Relaxed structures from a DFT study of interstitial Ta at the Frank partial of interstitial type in Si (Fd-3m)

They can include metastable forms and reference structures, such as a clean host or a free molecule. Learned potentials proposed many of the starting structures, and made any amorphous part.

The defect in the dipole's cell (Si624Ta, charge -1), relaxed in r2SCAN:
625
Lattice="20.0514 -20.3168 -0.0005 20.2121 20.3168 -0.0013 0 0 15.3992" pbc="T T T"
Si 25.348 -12.404 0.011
Si 25.37 -10.064 0.042
Si 18.648 -9.756 0.015
Si 14.115 -9.149 0.005
Si 20.901 -9.005 0.029
Si 14.144 -6.759 0.039
Si 23.306 5.954 0.032
Si 18.809 9.019 0.027
Si 21.053 9.781 0.005
Si 14.335 10.029 0.047
Si 14.357 12.37 0.016
Si 27.655 -9.55 0.081
Si 27.669 -7.175 0.087
Si 20.942 -6.65 0.061
Si 29.962 -6.719 0.07
Si 23.226 -5.954 0.073
Si 16.378 -5.894 0.058
Si 29.981 -4.384 0.096
Si 23.293 -3.568 0.099
Si 16.396 -3.516 0.103
Si 11.814 -2.804 0.113
Si 25.595 -2.838 0.114
Si 18.672 -2.737 0.104
Si 20.929 0.39 0.123
Si 21.008 2.763 0.088
Si 27.757 3.127 0.086
Si 16.451 3.597 0.117
Si 23.269 3.575 0.067
Si 16.5 5.971 0.082
Si 9.777 6.547 0.117
Si 18.776 6.669 0.058
Si 12.048 7.112 0.101
Si 12.053 9.485 0.081
Si 18.68 -0.365 0.15
Si 25.443 -0.389 0.182
Si 14.167 2.883 0.15
Si 9.754 4.154 0.166
Si 14.182 0.467 0.264
Si 11.921 -0.295 0.418
Si 27.448 0.814 0.685
Si 8.303 -1.332 1.477
Si 6.016 -1.133 1.605
Ta 29.183 -0.671 1.67
Si 5.946 1.127 1.66
Si 33.524 1.094 1.727
Si 31.191 1.285 1.654
Si 22.089 18.355 1.745
Si 19.722 -19.146 1.774
Si 6.403 -4.756 1.843
Si 8.521 -3.626 1.841
Si 35.845 -1.957 1.792
Si 33.719 -1.161 1.756
Si 3.834 1.957 1.752
Si 37.781 1.976 1.768
Si 22.141 16.015 1.841
Si 19.941 19.16 1.772
Si 24.107 -16.061 1.874
Si 17.54 -15.997 1.857
Si 19.737 -15.203 1.867
Si 26.436 -13.258 1.936
Si 13.053 -13.208 1.88
Si 19.742 -12.87 1.902
Si 15.242 -12.231 1.897
Si 21.98 -12.142 1.917
Si 15.267 -9.869 1.927
Si 10.813 -9.541 1.893
Si 17.499 -9.016 1.943
Si 10.872 -7.172 1.887
Si 33.354 -4.78 1.912
Si 35.638 -4.264 1.882
Si 31.13 3.641 1.857
Si 6.353 4.736 1.896
Si 33.268 4.771 1.856
Si 26.64 6.27 1.928
Si 28.823 7.281 1.886
Si 22.201 9.051 1.935
Si 28.894 9.641 1.888
Si 24.425 9.92 1.917
Si 17.722 12.146 1.918
Si 24.443 12.272 1.886
Si 19.953 12.886 1.896
Si 13.274 13.214 1.945
Si 26.633 13.236 1.866
Si 19.949 15.217 1.862
Si 28.745 -10.46 2.011
Si 22.015 -9.805 1.951
Si 24.292 -9.18 1.967
Si 31.029 -7.567 2.018
Si 24.335 -6.812 1.99
Si 17.529 -6.654 1.978
Si 26.618 -6.192 2.005
Si 12.99 -6.014 1.968
Si 19.794 -5.879 1.988
Si 26.721 -3.775 2.006
Si 12.984 -3.584 2.029
Si 19.836 -3.517 2.023
Si 29.052 -3.26 1.968
Si 22.125 -2.777 2.024
Si 15.244 -2.733 2.037
Si 22.037 -0.4 2.047
Si 24.246 0.408 2.048
Si 17.593 2.797 2.046
Si 24.412 2.82 1.997
Si 19.875 3.537 2.021
Si 26.584 3.92 1.963
Si 19.915 5.9 1.987
Si 13.114 6.186 2.031
Si 22.17 6.692 1.967
Si 15.394 6.812 2.005
Si 8.691 7.481 2.027
Si 15.423 9.172 1.974
Si 17.695 9.811 1.951
Si 10.972 10.388 2.014
Si 17.572 0.423 2.101
Si 10.79 3.149 2.126
Si 13.072 3.785 2.067
Si 15.311 -0.341 2.163
Si 10.879 0.715 2.421
Si 27.444 0.893 3.167
Si 8.825 -0.062 3.34
Si 5.035 -1.921 3.551
Si 7.144 1.597 3.58
Si 34.603 1.923 3.619
Si 20.74 -18.342 3.701
Si 32.597 -1.654 3.712
Si 2.88 -1.153 3.66
Si 36.853 -1.148 3.705
Si 30.944 0.019 3.651
Si 2.829 1.159 3.675
Si 36.771 1.166 3.679
Si 18.939 18.354 3.703
Si 20.815 -15.999 3.787
Si 23.034 -15.263 3.801
Si 16.44 -15.23 3.784
Si 16.414 -12.904 3.818
Si 23.07 -12.95 3.838
Si 18.632 -12.095 3.83
Si 11.959 -10.204 3.821
Si 7.591 -7.683 3.801
Si 9.724 -6.525 3.805
Si 5.196 -4.209 3.759
Si 9.745 -4.139 3.79
Si 32.271 -3.939 3.843
Si 27.792 3.155 3.818
Si 7.437 3.88 3.817
Si 34.479 4.223 3.772
Si 29.952 4.254 3.788
Si 29.981 6.624 3.804
Si 32.115 7.754 3.806
Si 27.748 10.276 3.822
Si 21.065 12.12 3.825
Si 16.631 12.945 3.841
Si 23.275 12.936 3.81
Si 16.661 15.26 3.807
Si 23.238 15.255 3.772
Si 18.871 16.011 3.784
Si 25.351 -12.396 3.86
Si 25.375 -10.053 3.89
Si 18.652 -9.751 3.864
Si 27.662 -9.53 3.928
Si 14.118 -9.147 3.855
Si 20.906 -8.999 3.878
Si 27.674 -7.147 3.931
Si 14.147 -6.756 3.889
Si 20.95 -6.642 3.908
Si 16.383 -5.891 3.907
Si 23.238 -5.946 3.915
Si 23.319 -3.557 3.937
Si 25.635 -2.822 3.924
Si 25.506 -0.365 3.894
Si 23.289 3.568 3.936
Si 23.317 5.947 3.899
Si 16.501 5.971 3.933
Si 18.777 6.669 3.912
Si 25.53 6.87 3.901
Si 18.809 9.019 3.878
Si 25.573 9.242 3.863
Si 12.053 9.486 3.937
Si 21.054 9.78 3.86
Si 14.335 10.03 3.899
Si 14.357 12.37 3.87
Si 29.952 -6.617 3.951
Si 29.961 -4.239 3.954
Si 16.403 -3.514 3.953
Si 11.814 -2.805 3.965
Si 18.682 -2.735 3.953
Si 18.714 -0.364 4.02
Si 20.982 0.387 4.005
Si 21.026 2.76 3.95
Si 14.168 2.884 4.001
Si 16.453 3.598 3.97
Si 9.752 4.155 4.016
Si 9.776 6.548 3.968
Si 12.047 7.113 3.954
Si 14.181 0.468 4.116
Si 28.772 -0.734 4.172
Si 11.92 -0.295 4.271
Si 8.298 -1.331 5.327
Si 6.011 -1.131 5.454
Si 5.939 1.129 5.51
Si 31.464 1.393 5.504
Si 19.722 -19.142 5.622
Si 35.897 -1.968 5.644
Si 33.799 -1.134 5.615
Si 33.732 1.134 5.576
Si 3.827 1.958 5.602
Si 37.781 1.979 5.617
Si 22.088 18.36 5.596
Si 19.94 19.164 5.626
Si 24.105 -16.06 5.723
Si 17.537 -15.994 5.706
Si 19.735 -15.203 5.716
Si 13.067 -13.192 5.73
Si 15.253 -12.22 5.747
Si 10.811 -9.557 5.748
Si 10.873 -7.182 5.739
Si 6.401 -4.754 5.695
Si 35.647 -4.266 5.735
Si 8.52 -3.625 5.692
Si 31.159 3.691 5.704
Si 6.352 4.738 5.745
Si 33.287 4.797 5.706
Si 28.829 7.237 5.749
Si 28.894 9.61 5.746
Si 24.441 12.277 5.745
Si 19.952 12.888 5.746
Si 26.632 13.238 5.721
Si 19.95 15.219 5.711
Si 22.14 16.02 5.69
Si 26.436 -13.255 5.784
Si 19.742 -12.871 5.751
Si 21.979 -12.144 5.766
Si 15.272 -9.861 5.777
Si 22.012 -9.807 5.8
Si 24.29 -9.183 5.816
Si 17.505 -9.01 5.792
Si 24.325 -6.818 5.841
Si 17.536 -6.647 5.826
Si 12.99 -6.018 5.819
Si 19.803 -5.873 5.836
Si 33.358 -4.773 5.767
Si 19.918 5.897 5.84
Si 26.706 6.089 5.809
Si 22.175 6.687 5.825
Si 22.202 9.049 5.79
Si 15.423 9.171 5.824
Si 17.694 9.812 5.8
Si 24.423 9.926 5.784
Si 17.722 12.147 5.767
Si 13.275 13.221 5.797
Si 28.745 -10.452 5.859
Si 31.025 -7.542 5.869
Si 26.606 -6.201 5.855
Si 26.657 -3.785 5.883
Si 12.985 -3.587 5.879
Si 19.851 -3.508 5.867
Si 22.15 -2.777 5.868
Si 15.246 -2.735 5.885
Si 22.191 -0.399 5.902
Si 24.478 0.388 5.914
Si 17.599 2.795 5.897
Si 24.467 2.782 5.854
Si 19.882 3.534 5.875
Si 26.705 3.659 5.857
Si 13.071 3.782 5.916
Si 13.114 6.183 5.88
Si 15.392 6.811 5.855
Si 8.691 7.486 5.876
Si 10.969 10.404 5.861
Si 28.975 -3.337 6.016
Si 15.314 -0.343 6.012
Si 17.578 0.42 5.952
Si 10.788 3.148 5.975
Si 10.875 0.715 6.271
Si 29.005 -0.984 6.494
Si 8.82 -0.06 7.189
Si 30.959 0.032 7.33
Si 5.033 -1.918 7.402
Si 7.138 1.598 7.43
Si 32.616 -1.627 7.532
Si 2.879 -1.15 7.512
Si 2.821 1.161 7.528
Si 34.675 1.942 7.513
Si 20.729 -18.341 7.558
Si 20.812 -15.999 7.638
Si 16.443 -15.223 7.638
Si 5.193 -4.205 7.609
Si 9.745 -4.143 7.639
Si 36.864 -1.148 7.571
Si 36.821 1.167 7.558
Si 34.484 4.236 7.632
Si 23.234 15.263 7.621
Si 18.876 16.011 7.634
Si 18.947 18.354 7.564
Si 23.032 -15.264 7.651
Si 23.068 -12.951 7.688
Si 16.417 -12.9 7.67
Si 25.35 -12.397 7.71
Si 18.633 -12.096 7.681
Si 11.956 -10.222 7.673
Si 25.373 -10.055 7.741
Si 18.649 -9.755 7.715
Si 14.115 -9.153 7.706
Si 20.9 -9.008 7.728
Si 7.592 -7.692 7.65
Si 14.147 -6.761 7.739
Si 9.724 -6.529 7.655
Si 32.28 -3.915 7.69
Si 7.435 3.88 7.666
Si 29.947 4.174 7.659
Si 23.332 5.922 7.746
Si 29.977 6.566 7.664
Si 25.561 6.807 7.737
Si 32.109 7.729 7.66
Si 18.807 9.019 7.727
Si 25.589 9.2 7.701
Si 21.05 9.783 7.708
Si 14.334 10.029 7.747
Si 27.75 10.262 7.673
Si 21.063 12.122 7.674
Si 14.359 12.369 7.719
Si 16.632 12.944 7.691
Si 23.27 12.946 7.659
Si 16.668 15.257 7.658
Si 27.66 -9.532 7.779
Si 27.67 -7.149 7.787
Si 20.937 -6.657 7.76
Si 29.958 -6.653 7.833
Si 23.218 -5.972 7.771
Si 16.384 -5.893 7.756
Si 23.27 -3.594 7.802
Si 16.407 -3.514 7.8
Si 25.559 -2.893 7.821
Si 11.814 -2.807 7.814
Si 18.689 -2.736 7.798
Si 21.03 0.378 7.832
Si 21.046 2.752 7.795
Si 27.896 2.815 7.776
Si 14.167 2.881 7.848
Si 23.318 3.541 7.786
Si 16.451 3.596 7.816
Si 16.5 5.969 7.781
Si 9.775 6.549 7.816
Si 18.774 6.669 7.759
Si 12.045 7.112 7.798
Si 12.052 9.485 7.779
Si 29.985 -4.285 7.908
Si 25.549 -0.468 7.9
Si 18.744 -0.366 7.852
Si 9.75 4.155 7.865
Si 14.179 0.465 7.962
Si 11.918 -0.297 8.118
Si 27.807 0.271 8.129
Si 8.297 -1.331 9.175
Si 6.01 -1.13 9.304
Si 31.396 1.325 9.306
Si 5.935 1.129 9.361
Si 33.68 1.13 9.402
Si 19.729 -19.142 9.493
Si 6.4 -4.754 9.542
Si 8.519 -3.625 9.54
Si 35.876 -1.965 9.498
Si 33.772 -1.133 9.465
Si 3.821 1.957 9.456
Si 37.792 1.981 9.501
Si 22.139 16.026 9.54
Si 22.091 18.364 9.452
Si 19.944 19.165 9.486
Si 24.104 -16.062 9.574
Si 17.537 -15.992 9.561
Si 19.735 -15.203 9.568
Si 26.434 -13.258 9.635
Si 13.062 -13.207 9.584
Si 19.741 -12.871 9.603
Si 15.247 -12.228 9.599
Si 21.979 -12.146 9.617
Si 15.268 -9.868 9.628
Si 10.81 -9.563 9.596
Si 17.499 -9.016 9.643
Si 10.875 -7.187 9.588
Si 33.367 -4.771 9.606
Si 35.653 -4.267 9.582
Si 31.163 3.637 9.566
Si 6.35 4.736 9.595
Si 33.279 4.779 9.568
Si 28.83 7.215 9.599
Si 22.201 9.045 9.631
Si 28.898 9.594 9.594
Si 17.693 9.812 9.648
Si 24.424 9.92 9.609
Si 17.723 12.146 9.616
Si 24.442 12.273 9.58
Si 19.951 12.889 9.595
Si 13.276 13.221 9.644
Si 26.63 13.238 9.565
Si 19.951 15.22 9.562
Si 28.744 -10.458 9.709
Si 22.009 -9.811 9.651
Si 24.287 -9.188 9.668
Si 31.036 -7.582 9.725
Si 24.319 -6.825 9.696
Si 17.529 -6.654 9.678
Si 26.602 -6.216 9.717
Si 12.99 -6.02 9.667
Si 19.793 -5.882 9.689
Si 26.641 -3.806 9.749
Si 12.987 -3.588 9.726
Si 19.833 -3.518 9.724
Si 22.123 -2.791 9.733
Si 15.247 -2.735 9.732
Si 24.469 2.746 9.715
Si 17.599 2.794 9.739
Si 19.882 3.531 9.712
Si 26.731 3.582 9.717
Si 19.918 5.895 9.682
Si 26.721 6.037 9.657
Si 13.113 6.179 9.724
Si 22.174 6.683 9.661
Si 15.391 6.809 9.702
Si 8.689 7.481 9.726
Si 15.423 9.169 9.671
Si 10.974 10.376 9.713
Si 28.926 -3.198 9.829
Si 22.147 -0.413 9.776
Si 24.416 0.349 9.813
Si 17.585 0.419 9.783
Si 10.787 3.147 9.823
Si 13.07 3.78 9.762
Si 15.319 -0.344 9.852
Si 10.874 0.715 10.117
Si 28.795 -0.755 10.243
Si 8.822 -0.06 11.036
Si 30.84 0.024 11.149
Si 5.037 -1.918 11.253
Si 7.141 1.597 11.277
Si 20.734 -18.342 11.423
Si 32.532 -1.626 11.351
Si 2.882 -1.151 11.368
Si 36.852 -1.149 11.421
Si 2.825 1.16 11.388
Si 36.765 1.165 11.413
Si 34.597 1.921 11.367
Si 18.938 18.354 11.416
Si 20.813 -16 11.49
Si 23.033 -15.265 11.502
Si 16.437 -15.232 11.492
Si 23.067 -12.952 11.54
Si 16.41 -12.908 11.521
Si 18.627 -12.102 11.532
Si 11.955 -10.225 11.523
Si 7.592 -7.689 11.493
Si 9.723 -6.527 11.5
Si 5.194 -4.205 11.457
Si 9.746 -4.142 11.485
Si 32.279 -3.923 11.522
Si 7.435 3.879 11.516
Si 29.932 4.15 11.512
Si 34.477 4.221 11.489
Si 29.979 6.55 11.516
Si 25.544 6.829 11.547
Si 32.104 7.725 11.51
Si 25.581 9.215 11.527
Si 27.747 10.266 11.51
Si 21.062 12.122 11.52
Si 16.635 12.942 11.541
Si 23.269 12.946 11.497
Si 16.669 15.256 11.508
Si 23.234 15.263 11.466
Si 18.876 16.011 11.485
Si 25.349 -12.4 11.561
Si 25.373 -10.059 11.592
Si 18.644 -9.76 11.565
Si 27.66 -9.541 11.631
Si 14.113 -9.156 11.556
Si 20.895 -9.013 11.579
Si 27.667 -7.161 11.639
Si 14.144 -6.763 11.589
Si 20.931 -6.662 11.612
Si 29.947 -6.641 11.637
Si 23.212 -5.978 11.626
Si 16.379 -5.896 11.607
Si 21.026 2.754 11.639
Si 23.294 3.549 11.617
Si 23.321 5.93 11.585
Si 16.498 5.97 11.628
Si 18.772 6.669 11.603
Si 12.049 7.098 11.648
Si 18.806 9.019 11.574
Si 12.059 9.463 11.627
Si 21.049 9.783 11.55
Si 14.337 10.025 11.595
Si 14.363 12.365 11.564
Si 29.977 -4.262 11.675
Si 23.259 -3.602 11.66
Si 16.398 -3.517 11.652
Si 25.548 -2.902 11.688
Si 11.815 -2.806 11.661
Si 18.675 -2.739 11.652
Si 18.71 -0.368 11.702
Si 20.978 0.381 11.682
Si 27.869 2.794 11.693
Si 14.166 2.882 11.695
Si 16.45 3.596 11.661
Si 9.751 4.152 11.714
Si 9.776 6.545 11.665
Si 25.503 -0.479 11.795
Si 14.179 0.466 11.804
Si 11.919 -0.297 11.962
Si 27.75 0.223 12.177
Si 8.304 -1.33 13.024
Si 6.017 -1.132 13.155
Si 5.947 1.128 13.212
Si 31.262 1.284 13.174
Si 19.704 -19.145 13.344
Si 35.837 -1.961 13.334
Si 33.716 -1.148 13.284
Si 33.572 1.115 13.261
Si 3.837 1.957 13.305
Si 22.088 18.358 13.303
Si 19.94 19.162 13.335
Si 24.106 -16.061 13.424
Si 17.536 -15.998 13.41
Si 19.735 -15.206 13.419
Si 13.056 -13.212 13.434
Si 15.242 -12.232 13.449
Si 10.809 -9.555 13.442
Si 10.872 -7.181 13.435
Si 6.402 -4.753 13.389
Si 33.364 -4.78 13.446
Si 35.646 -4.267 13.426
Si 8.521 -3.624 13.387
Si 37.756 1.974 13.351
Si 31.139 3.623 13.427
Si 6.352 4.735 13.445
Si 33.266 4.77 13.419
Si 28.825 7.238 13.434
Si 28.894 9.611 13.435
Si 24.415 9.937 13.44
Si 24.438 12.284 13.42
Si 19.953 12.887 13.446
Si 26.631 13.241 13.409
Si 19.95 15.218 13.413
Si 22.14 16.018 13.392
Si 26.435 -13.26 13.485
Si 19.739 -12.874 13.453
Si 21.976 -12.147 13.467
Si 15.266 -9.871 13.478
Si 22.009 -9.811 13.501
Si 24.288 -9.189 13.519
Si 17.498 -9.018 13.493
Si 31.036 -7.59 13.535
Si 24.323 -6.824 13.547
Si 17.527 -6.655 13.528
Si 12.988 -6.018 13.516
Si 19.79 -5.882 13.54
Si 26.646 3.717 13.507
Si 19.911 5.9 13.528
Si 26.682 6.125 13.478
Si 22.165 6.692 13.502
Si 22.197 9.053 13.475
Si 15.424 9.17 13.523
Si 17.695 9.81 13.5
Si 10.975 10.371 13.544
Si 17.723 12.145 13.469
Si 13.276 13.212 13.483
Si 28.745 -10.465 13.559
Si 26.608 -6.215 13.568
Si 26.678 -3.804 13.592
Si 12.983 -3.587 13.576
Si 19.827 -3.519 13.575
Si 29.006 -3.291 13.633
Si 22.114 -2.785 13.584
Si 15.242 -2.735 13.584
Si 22.085 -0.406 13.619
Si 17.559 0.421 13.632
Si 24.324 0.382 13.639
Si 17.589 2.796 13.588
Si 24.424 2.782 13.553
Si 19.869 3.537 13.559
Si 13.072 3.78 13.615
Si 13.115 6.18 13.58
Si 15.393 6.809 13.553
Si 8.691 7.477 13.576
Si 15.302 -0.343 13.702
Si 10.79 3.147 13.674
Si 10.881 0.714 13.968
Si 28.753 -1.01 14.389
Si 8.828 -0.063 14.888
Si 30.855 -0.081 15.047
Si 5.041 -1.922 15.102
Si 7.149 1.596 15.129
Si 32.562 -1.686 15.222
Si 2.887 -1.154 15.213
Si 2.832 1.157 15.228
Si 34.534 1.907 15.217
Si 20.743 -18.343 15.256
Si 20.815 -16.001 15.338
Si 16.436 -15.236 15.338
Si 7.591 -7.679 15.341
Si 9.723 -6.522 15.349
Si 5.197 -4.21 15.308
Si 9.745 -4.138 15.336
Si 36.827 -1.152 15.259
Si 36.72 1.161 15.264
Si 34.476 4.213 15.331
Si 23.239 15.254 15.319
Si 18.869 16.011 15.334
Si 18.92 18.355 15.258
Si 23.033 -15.266 15.352
Si 23.066 -12.954 15.389
Si 16.409 -12.91 15.37
Si 18.627 -12.1 15.381
Si 11.957 -10.208 15.37
Si 32.269 -3.976 15.371
Si 7.438 3.88 15.367
Si 29.928 4.231 15.353
Si 29.979 6.609 15.361
Si 25.511 6.896 15.378
Si 32.11 7.748 15.356
Si 25.565 9.26 15.366
Si 27.745 10.28 15.356
Si 21.065 12.12 15.373
Si 16.63 12.945 15.391
Si 23.276 12.935 15.353
Si 16.66 15.26 15.358
